Relaxed structures: Pm-3m YMg(111) on P63/mmc Ru(0001)

1 cell of YMg(111) on 4 of Ru(0001), with [1-10] along [11-20]; the film is strained by +0.4% and +0.4% in the plane and +0.1% along its normal. The learned potential PET-MAD placed the film on the substrate, for up to three pairs of terminations. DFT then relaxed up to 6 Å on each side of the interface, with the rest of the substrate held and the rest of the film rigid, and the same atoms of each slab alone.

The interface (6 Mg, 24 Ru and 6 Y atoms), relaxed in r2SCAN+rVV10:
36
Lattice="5.3983 0 0 -2.6992 4.6751 0 0 0 38.4" pbc="T T F"
Ru 0.001 1.557 7.237
Ru 2.7 1.557 7.237
Ru -1.349 3.895 7.237
Ru 1.35 3.895 7.237
Ru 1.35 0.779 9.289
Ru 4.049 0.779 9.289
Ru 0 3.117 9.289
Ru 2.699 3.117 9.289
Ru -0.001 1.557 11.441
Ru 2.699 1.557 11.441
Ru -1.35 3.895 11.441
Ru 1.349 3.895 11.441
Ru 1.324 0.777 13.582
Ru 4.047 0.779 13.581
Ru -0.014 3.123 13.572
Ru 2.687 3.137 13.582
Ru 2.694 1.56 15.631
Ru -0.012 1.589 15.711
Ru -1.337 3.887 15.717
Ru 1.316 3.889 15.71
Ru 1.385 0.818 17.737
Ru 3.998 0.807 17.741
Ru 2.682 3.064 17.737
Ru -0.021 3.127 17.936
Y -2.679 4.661 19.907
Mg 2.719 1.544 20.147
Y 0.021 3.101 21.413
Mg -2.692 4.667 22.885
Y 2.714 1.546 23.536
Mg 0.01 3.107 24.844
Y -2.689 4.665 25.942
Mg 2.712 1.548 26.942
Y 0.01 3.103 28.118
Mg -2.687 4.658 29.37
Y 2.711 1.541 30.114
Mg 0.012 3.102 31.156

The strained slab of Pm-3m YMg(111) alone (6 Mg and 6 Y atoms), relaxed in r2SCAN+rVV10:
12
Lattice="5.3983 0 0 -2.6992 4.6751 0 0 0 25.6" pbc="T T F"
Y -2.685 4.663 6.953
Mg 2.703 1.553 7.916
Y 0.005 3.108 8.975
Mg -2.693 4.664 10.138
Y 2.695 1.552 11.183
Mg -0.009 3.111 12.308
Y 2.69 4.669 13.407
Mg 2.693 1.552 14.406
Y -0.01 3.107 15.583
Mg 2.692 4.662 16.834
Y 2.692 1.545 17.579
Mg -0.007 3.105 18.621

The interface (6 Mg, 24 Ru and 6 Y atoms), relaxed in r2SCAN+rVV10:
36
Lattice="5.3983 0 0 -2.6992 4.6751 0 0 0 38.4" pbc="T T F"
Ru 0.001 1.557 7.129
Ru 2.7 1.557 7.129
Ru -1.349 3.895 7.129
Ru 1.35 3.895 7.129
Ru 1.35 0.779 9.181
Ru 4.049 0.779 9.181
Ru 0 3.117 9.181
Ru 2.699 3.117 9.181
Ru -0.001 1.557 11.333
Ru 2.699 1.557 11.333
Ru -1.35 3.895 11.333
Ru 1.349 3.895 11.333
Ru 1.345 0.778 13.473
Ru 4.035 0.781 13.473
Ru -0.012 3.123 13.473
Ru 2.691 3.119 13.462
Ru -0.003 1.556 15.561
Ru 2.693 1.569 15.588
Ru -1.362 3.891 15.591
Ru 1.351 3.891 15.592
Ru 1.381 0.759 17.643
Ru 4.011 0.76 17.639
Ru -0.004 3.144 17.643
Ru 2.688 3.12 17.724
Mg -0.004 1.531 19.799
Y -0.006 4.646 20.22
Mg 2.695 3.081 21.516
Y -0.007 1.52 22.899
Mg -0.002 4.633 23.772
Y 2.703 3.071 24.939
Mg 0.004 1.512 26.037
Y 0.004 4.625 27.113
Mg 2.705 3.07 28.195
Y 0.008 1.51 29.362
Mg 0.007 4.627 30.392
Y 2.706 3.065 31.349

The strained slab of Pm-3m YMg(111) alone (6 Mg and 6 Y atoms), relaxed in r2SCAN+rVV10:
12
Lattice="5.3983 0 0 -2.6992 4.6751 0 0 0 25.6" pbc="T T F"
Mg 0.023 1.429 6.961
Y 0.022 4.547 8.028
Mg 2.724 2.987 8.753
Y 0.026 1.429 10.024
Mg 0.025 4.547 11.183
Y 2.723 2.99 12.207
Mg 0.024 1.432 13.306
Y 0.024 4.545 14.382
Mg 2.725 2.989 15.463
Y 0.029 1.429 16.63
Mg 0.027 4.547 17.66
Y 2.727 2.984 18.618
